Relaxed structures from a DFT study of these cases, among others:
- an antiparallel bilayer of SnS2 on GaS in AbbA BaC stacking; sites lettered from the bottom, anions in capitals, strained to a common lattice
- an antiparallel bilayer of SnS2 on GaS in AbbA CbA stacking; sites lettered from the bottom, anions in capitals, strained to a common lattice
- an antiparallel bilayer of SnS2 on GaS midway between AbbA BaC and AbbA CbA stacking; sites lettered from the bottom, anions in capitals, strained to a common lattice
- an antiparallel bilayer of SnS2 on GaS in AbbA AcB stacking; sites lettered from the bottom, anions in capitals, strained to a common lattice
- an antiparallel bilayer of SnS2 on GaS sliding from AbbA BaC to AbbA CbA stacking; sites lettered from the bottom, anions in capitals, strained to a common lattice
- an antiparallel bilayer of SnS2 on GaS with its upper layer shifted 1/6 of the cell's long diagonal from AbbA AcB stacking; sites lettered from the bottom, anions in capitals, strained to a common lattice
- an antiparallel bilayer of SnS2 on GaS with its upper layer shifted 5/12 of the cell's long diagonal from AbbA AcB stacking; sites lettered from the bottom, anions in capitals, strained to a common lattice
- an antiparallel bilayer of SnS2 on GaS with its upper layer shifted 7/12 of the cell's long diagonal from AbbA AcB stacking; sites lettered from the bottom, anions in capitals, strained to a common lattice

They can include metastable forms, forms that only their symmetry keeps from distorting, and reference structures, such as a clean host or a free molecule. Many lattices were held, and may come from another functional.

A free-standing sheet (2 S and 1 Sn atoms), relaxed in r2SCAN+rVV10:
3
Lattice="3.1433 -1.8276 0 3.1433 1.8276 0 0 0 17" pbc="T T F"
S 0 0 7.028
Sn 2.096 0 8.5
S 4.192 0 9.972

A free-standing sheet (2 S and 1 Sn atoms), relaxed in r2SCAN+rVV10:
3
Lattice="3.1876 -1.8276 0 3.1876 1.8276 0 0 0 17" pbc="T T F"
S 0 0 7.037
Sn 2.125 0 8.5
S 4.25 0 9.963

A free-standing sheet (2 Ga and 2 S atoms), relaxed in r2SCAN+rVV10:
4
Lattice="3.1284 -1.8062 0 3.1284 1.8062 0 0 0 19" pbc="T T F"
S 0 0 7.221
Ga 2.086 0 8.281
Ga 2.086 0 10.719
S 0 0 11.779

A free-standing sheet (2 S and 1 Sn atoms), relaxed in r2SCAN+rVV10:
3
Lattice="3.1284 -1.8062 0 3.1284 1.8062 0 0 0 17" pbc="T T F"
S 0 0 7.018
Sn 2.086 0 8.5
S 4.171 0 9.982

A free-standing sheet (2 Ga, 4 S and 1 Sn atoms), relaxed in r2SCAN+rVV10:
7
Lattice="3.1284 -1.8062 0 3.1284 1.8062 0 0 0 25" pbc="T T F"
S 0 0 6.861
Ga 2.086 0 7.92
Ga 2.086 0 10.359
S 0 0 11.418
S 0 0 15.207
Sn 4.171 0 16.691
S 2.086 0 18.173

A free-standing sheet (2 Ga, 4 S and 1 Sn atoms), relaxed in r2SCAN+rVV10 with the layers' lateral shift held:
7
Lattice="3.1284 -1.8062 0 3.1284 1.8062 0 0 0 25" pbc="T T F"
S 0.009 0 6.99
Ga 2.094 0 8.05
Ga 2.079 0 10.488
S 6.246 0 11.547
S 1.049 0 15.061
Sn 5.212 0 16.544
S 3.124 0 18.026

A free-standing sheet (2 Ga, 4 S and 1 Sn atoms), relaxed in r2SCAN+rVV10:
7
Lattice="3.1284 -1.8062 0 3.1284 1.8062 0 0 0 25" pbc="T T F"
S 0 0 7.185
Ga 2.086 0 8.245
Ga 2.086 0 10.683
S 0 0 11.741
S 2.086 0 14.889
Sn 0 0 16.371
S 4.171 0 17.853

A free-standing sheet (2 Ga, 4 S and 1 Sn atoms), relaxed in r2SCAN+rVV10 with the layers' lateral shift held:
7
Lattice="3.1284 -1.8062 0 3.1284 1.8062 0 0 0 25" pbc="T T F"
S 6.252 0 7.149
Ga 2.081 0 8.209
Ga 2.09 0 10.647
S 0.005 0 11.705
S 2.606 0 14.913
Sn 0.522 0 16.396
S 4.693 0 17.878

A free-standing sheet (2 Ga, 4 S and 1 Sn atoms), relaxed in r2SCAN+rVV10 with the layers' lateral shift held:
7
Lattice="3.1284 -1.8062 0 3.1284 1.8062 0 0 0 25" pbc="T T F"
S 6.256 0 7.126
Ga 2.084 0 8.186
Ga 2.088 0 10.625
S 0.001 0 11.683
S 3.132 0 14.936
Sn 1.042 0 16.419
S 5.212 0 17.901

A free-standing sheet (2 Ga, 4 S and 1 Sn atoms), relaxed in r2SCAN+rVV10 with the layers' lateral shift held:
7
Lattice="3.1284 -1.8062 0 3.1284 1.8062 0 0 0 25" pbc="T T F"
S 0.003 0 7.153
Ga 2.088 0 8.213
Ga 2.084 0 10.652
S 6.253 0 11.71
S 3.655 0 14.907
Sn 1.562 0 16.39
S 5.732 0 17.872

A free-standing sheet (2 Ga, 4 S and 1 Sn atoms), relaxed in r2SCAN+rVV10:
7
Lattice="3.1284 -1.8062 0 3.1284 1.8062 0 0 0 25" pbc="T T F"
S 0 0 7.193
Ga 2.086 0 8.253
Ga 2.086 0 10.692
S 0 0 11.75
S 4.171 0 14.877
Sn 2.086 0 16.36
S 0 0 17.842

A free-standing sheet (2 Ga, 4 S and 1 Sn atoms), relaxed in r2SCAN+rVV10 with the layers' lateral shift held:
7
Lattice="3.1284 -1.8062 0 3.1284 1.8062 0 0 0 25" pbc="T T F"
S 6.248 0 6.992
Ga 2.077 0 8.052
Ga 2.092 0 10.49
S 0.011 0 11.549
S 5.206 0 15.059
Sn 3.131 0 16.542
S 1.048 0 18.024

A free-standing sheet (2 S and 1 Sn atoms), relaxed in rev-vdW-DF2:
3
Lattice="3.1613 -1.8381 0 3.1613 1.8381 0 0 0 17" pbc="T T F"
S 6.322 0 7.009
Sn 2.108 0 8.5
S 4.216 0 9.991

A free-standing sheet (2 S and 1 Sn atoms), relaxed in rev-vdW-DF2:
3
Lattice="3.2059 -1.8381 0 3.2059 1.8381 0 0 0 17" pbc="T T F"
S 0 0 7.018
Sn 2.137 0 8.5
S 4.274 0 9.982

A free-standing sheet (2 Ga and 2 S atoms), relaxed in rev-vdW-DF2:
4
Lattice="3.1482 -1.8176 0 3.1482 1.8176 0 0 0 19" pbc="T T F"
S 0 0 7.195
Ga 2.099 0 8.272
Ga 2.099 0 10.728
S 0 0 11.805

A free-standing sheet (2 S and 1 Sn atoms), relaxed in rev-vdW-DF2:
3
Lattice="3.1482 -1.8176 0 3.1482 1.8176 0 0 0 17" pbc="T T F"
S 0 0 7
Sn 2.099 0 8.5
S 4.198 0 10

A free-standing sheet (2 Ga, 4 S and 1 Sn atoms), relaxed in rev-vdW-DF2:
7
Lattice="3.1482 -1.8176 0 3.1482 1.8176 0 0 0 25" pbc="T T F"
S 0 0 6.855
Ga 2.099 0 7.931
Ga 2.099 0 10.386
S 0 0 11.464
S 0 0 15.164
Sn 4.198 0 16.666
S 2.099 0 18.167

A free-standing sheet (2 Ga, 4 S and 1 Sn atoms), relaxed in rev-vdW-DF2 with the layers' lateral shift held:
7
Lattice="3.1482 -1.8176 0 3.1482 1.8176 0 0 0 25" pbc="T T F"
S 0.014 0 6.98
Ga 2.112 0 8.057
Ga 2.087 0 10.512
S 6.281 0 11.589
S 1.056 0 15.023
Sn 5.245 0 16.526
S 3.144 0 18.026

A free-standing sheet (2 Ga, 4 S and 1 Sn atoms), relaxed in rev-vdW-DF2:
7
Lattice="3.1482 -1.8176 0 3.1482 1.8176 0 0 0 25" pbc="T T F"
S 0 0 7.173
Ga 2.099 0 8.25
Ga 2.099 0 10.705
S 0 0 11.782
S 2.099 0 14.854
Sn 0 0 16.356
S 4.198 0 17.855

A free-standing sheet (2 Ga, 4 S and 1 Sn atoms), relaxed in rev-vdW-DF2 with the layers' lateral shift held:
7
Lattice="3.1482 -1.8176 0 3.1482 1.8176 0 0 0 25" pbc="T T F"
S 6.289 0 7.138
Ga 2.091 0 8.215
Ga 2.106 0 10.67
S 0.008 0 11.747
S 2.623 0 14.877
Sn 0.525 0 16.379
S 4.722 0 17.879

A free-standing sheet (2 Ga, 4 S and 1 Sn atoms), relaxed in rev-vdW-DF2 with the layers' lateral shift held:
7
Lattice="3.1482 -1.8176 0 3.1482 1.8176 0 0 0 25" pbc="T T F"
S 6.294 0 7.121
Ga 2.096 0 8.198
Ga 2.102 0 10.653
S 0.001 0 11.73
S 3.153 0 14.892
Sn 1.048 0 16.395
S 5.243 0 17.895

A free-standing sheet (2 Ga, 4 S and 1 Sn atoms), relaxed in rev-vdW-DF2 with the layers' lateral shift held:
7
Lattice="3.1482 -1.8176 0 3.1482 1.8176 0 0 0 25" pbc="T T F"
S 0.004 0 7.15
Ga 2.103 0 8.227
Ga 2.097 0 10.682
S 6.291 0 11.759
S 3.68 0 14.861
Sn 1.572 0 16.363
S 5.767 0 17.864

A free-standing sheet (2 Ga, 4 S and 1 Sn atoms), relaxed in rev-vdW-DF2:
7
Lattice="3.1482 -1.8176 0 3.1482 1.8176 0 0 0 25" pbc="T T F"
S 0 0 7.196
Ga 2.099 0 8.273
Ga 2.099 0 10.728
S 0 0 11.805
S 4.198 0 14.823
Sn 2.099 0 16.325
S 0 0 17.826

A free-standing sheet (2 Ga, 4 S and 1 Sn atoms), relaxed in rev-vdW-DF2 with the layers' lateral shift held:
7
Lattice="3.1482 -1.8176 0 3.1482 1.8176 0 0 0 25" pbc="T T F"
S 6.284 0 6.982
Ga 2.087 0 8.059
Ga 2.109 0 10.514
S 0.014 0 11.591
S 5.238 0 15.02
Sn 3.151 0 16.523
S 1.056 0 18.023

A free-standing sheet (2 S and 1 Sn atoms), relaxed in optB86b-vdW:
3
Lattice="3.1555 -1.8347 0 3.1555 1.8347 0 0 0 17" pbc="T T F"
S 6.31 0 7.009
Sn 2.104 0 8.5
S 4.208 0 9.991

A free-standing sheet (2 S and 1 Sn atoms), relaxed in optB86b-vdW:
3
Lattice="3.2 -1.8347 0 3.2 1.8347 0 0 0 17" pbc="T T F"
S 0 0 7.017
Sn 2.133 0 8.5
S 4.266 0 9.983

A free-standing sheet (2 Ga and 2 S atoms), relaxed in optB86b-vdW:
4
Lattice="3.1416 -1.8138 0 3.1416 1.8138 0 0 0 19" pbc="T T F"
S 0 0 7.195
Ga 2.094 0 8.275
Ga 2.094 0 10.725
S 0 0 11.805

A free-standing sheet (2 S and 1 Sn atoms), relaxed in optB86b-vdW:
3
Lattice="3.1416 -1.8138 0 3.1416 1.8138 0 0 0 17" pbc="T T F"
S 0 0 6.999
Sn 2.094 0 8.5
S 4.189 0 10.001

A free-standing sheet (2 Ga, 4 S and 1 Sn atoms), relaxed in optB86b-vdW:
7
Lattice="3.1416 -1.8138 0 3.1416 1.8138 0 0 0 25" pbc="T T F"
S 0 0 6.857
Ga 2.094 0 7.936
Ga 2.094 0 10.386
S 0 0 11.467
S 0 0 15.158
Sn 4.189 0 16.662
S 2.094 0 18.164

A free-standing sheet (2 Ga, 4 S and 1 Sn atoms), relaxed in optB86b-vdW with the layers' lateral shift held:
7
Lattice="3.1416 -1.8138 0 3.1416 1.8138 0 0 0 25" pbc="T T F"
S 0.014 0 6.98
Ga 2.108 0 8.059
Ga 2.082 0 10.509
S 6.267 0 11.589
S 1.054 0 15.021
Sn 5.234 0 16.524
S 3.137 0 18.026

A free-standing sheet (2 Ga, 4 S and 1 Sn atoms), relaxed in optB86b-vdW:
7
Lattice="3.1416 -1.8138 0 3.1416 1.8138 0 0 0 25" pbc="T T F"
S 0 0 7.169
Ga 2.094 0 8.248
Ga 2.094 0 10.699
S 0 0 11.778
S 2.094 0 14.856
Sn 0 0 16.359
S 4.189 0 17.86

A free-standing sheet (2 Ga, 4 S and 1 Sn atoms), relaxed in optB86b-vdW with the layers' lateral shift held:
7
Lattice="3.1416 -1.8138 0 3.1416 1.8138 0 0 0 25" pbc="T T F"
S 6.275 0 7.137
Ga 2.086 0 8.216
Ga 2.102 0 10.667
S 0.008 0 11.745
S 2.618 0 14.876
Sn 0.524 0 16.379
S 4.712 0 17.88

A free-standing sheet (2 Ga, 4 S and 1 Sn atoms), relaxed in optB86b-vdW with the layers' lateral shift held:
7
Lattice="3.1416 -1.8138 0 3.1416 1.8138 0 0 0 25" pbc="T T F"
S 6.281 0 7.116
Ga 2.092 0 8.196
Ga 2.097 0 10.646
S 0.001 0 11.725
S 3.146 0 14.895
Sn 1.046 0 16.399
S 5.233 0 17.9

A free-standing sheet (2 Ga, 4 S and 1 Sn atoms), relaxed in optB86b-vdW with the layers' lateral shift held:
7
Lattice="3.1416 -1.8138 0 3.1416 1.8138 0 0 0 25" pbc="T T F"
S 0.004 0 7.147
Ga 2.098 0 8.226
Ga 2.092 0 10.677
S 6.278 0 11.756
S 3.673 0 14.862
Sn 1.568 0 16.366
S 5.755 0 17.867

A free-standing sheet (2 Ga, 4 S and 1 Sn atoms), relaxed in optB86b-vdW:
7
Lattice="3.1416 -1.8138 0 3.1416 1.8138 0 0 0 25" pbc="T T F"
S 0 0 7.19
Ga 2.094 0 8.27
Ga 2.094 0 10.721
S 0 0 11.799
S 4.189 0 14.827
Sn 2.094 0 16.331
S 0 0 17.832

A free-standing sheet (2 Ga, 4 S and 1 Sn atoms), relaxed in optB86b-vdW with the layers' lateral shift held:
7
Lattice="3.1416 -1.8138 0 3.1416 1.8138 0 0 0 25" pbc="T T F"
S 6.27 0 6.982
Ga 2.082 0 8.061
Ga 2.105 0 10.512
S 0.015 0 11.591
S 5.227 0 15.017
Sn 3.145 0 16.521
S 1.054 0 18.023

A free-standing sheet (2 S and 1 Sn atoms), relaxed in LDA:
3
Lattice="3.1124 -1.8096 0 3.1124 1.8096 0 0 0 17" pbc="T T F"
S 6.224 0 7.025
Sn 2.075 0 8.5
S 4.151 0 9.975

A free-standing sheet (2 S and 1 Sn atoms), relaxed in LDA:
3
Lattice="3.1562 -1.8096 0 3.1562 1.8096 0 0 0 17" pbc="T T F"
S 0.001 0 7.034
Sn 2.104 0 8.5
S 4.208 0 9.966

A free-standing sheet (2 Ga and 2 S atoms), relaxed in LDA:
4
Lattice="3.093 -1.7858 0 3.093 1.7858 0 0 0 19" pbc="T T F"
S 0 0 7.231
Ga 2.062 0 8.295
Ga 2.062 0 10.705
S 0 0 11.769

A free-standing sheet (2 S and 1 Sn atoms), relaxed in LDA:
3
Lattice="3.093 -1.7858 0 3.093 1.7858 0 0 0 17" pbc="T T F"
S 0 0 7.012
Sn 2.062 0 8.5
S 4.124 0 9.988

A free-standing sheet (2 Ga, 4 S and 1 Sn atoms), relaxed in LDA:
7
Lattice="3.093 -1.7858 0 3.093 1.7858 0 0 0 25" pbc="T T F"
S 0 0 6.913
Ga 2.062 0 7.977
Ga 2.062 0 10.387
S 0 0 11.451
S 0 0 15.126
Sn 4.124 0 16.617
S 2.062 0 18.105

A free-standing sheet (2 Ga, 4 S and 1 Sn atoms), relaxed in LDA with the layers' lateral shift held:
7
Lattice="3.093 -1.7858 0 3.093 1.7858 0 0 0 25" pbc="T T F"
S 0.01 0 7.048
Ga 2.072 0 8.111
Ga 2.053 0 10.522
S 6.175 0 11.586
S 1.036 0 14.972
Sn 5.153 0 16.463
S 3.09 0 17.951

A free-standing sheet (2 Ga, 4 S and 1 Sn atoms), relaxed in LDA:
7
Lattice="3.093 -1.7858 0 3.093 1.7858 0 0 0 25" pbc="T T F"
S 0 0 7.273
Ga 2.062 0 8.336
Ga 2.062 0 10.747
S 0 0 11.81
S 2.062 0 14.757
Sn 0 0 16.248
S 4.124 0 17.734

A free-standing sheet (2 Ga, 4 S and 1 Sn atoms), relaxed in LDA with the layers' lateral shift held:
7
Lattice="3.093 -1.7858 0 3.093 1.7858 0 0 0 25" pbc="T T F"
S 6.178 0 7.233
Ga 2.054 0 8.297
Ga 2.069 0 10.708
S 0.008 0 11.771
S 2.578 0 14.786
Sn 0.516 0 16.277
S 4.639 0 17.764

A free-standing sheet (2 Ga, 4 S and 1 Sn atoms), relaxed in LDA with the layers' lateral shift held:
7
Lattice="3.093 -1.7858 0 3.093 1.7858 0 0 0 25" pbc="T T F"
S 6.183 0 7.209
Ga 2.059 0 8.273
Ga 2.066 0 10.683
S 0.003 0 11.747
S 3.098 0 14.811
Sn 1.03 0 16.302
S 5.152 0 17.79

A free-standing sheet (2 Ga, 4 S and 1 Sn atoms), relaxed in LDA with the layers' lateral shift held:
7
Lattice="3.093 -1.7858 0 3.093 1.7858 0 0 0 25" pbc="T T F"
S 0.003 0 7.246
Ga 2.065 0 8.31
Ga 2.06 0 10.721
S 6.182 0 11.785
S 3.616 0 14.768
Sn 1.544 0 16.26
S 5.665 0 17.748

A free-standing sheet (2 Ga, 4 S and 1 Sn atoms), relaxed in LDA:
7
Lattice="3.093 -1.7858 0 3.093 1.7858 0 0 0 25" pbc="T T F"
S 0 0 7.297
Ga 2.062 0 8.361
Ga 2.062 0 10.772
S 0 0 11.837
S 4.124 0 14.722
Sn 2.062 0 16.214
S 0 0 17.701

A free-standing sheet (2 Ga, 4 S and 1 Sn atoms), relaxed in LDA with the layers' lateral shift held:
7
Lattice="3.093 -1.7858 0 3.093 1.7858 0 0 0 25" pbc="T T F"
S 6.178 0 7.048
Ga 2.054 0 8.112
Ga 2.069 0 10.523
S 0.01 0 11.587
S 5.148 0 14.971
Sn 3.095 0 16.462
S 1.036 0 17.949

A free-standing sheet (2 Ga, 4 S and 1 Sn atoms), relaxed in r2SCAN+rVV10 with the layers' lateral shift held:
7
Lattice="3.1284 -1.8062 0 3.1284 1.8062 0 0 0 25" pbc="T T F"
S 3.127 1.796 7.066
Ga 2.084 -0.009 8.126
Ga 2.087 0.007 10.565
S 3.129 -1.794 11.623
S 3.131 0.444 14.984
Sn 1.042 0.454 16.467
S 5.213 0.457 17.949
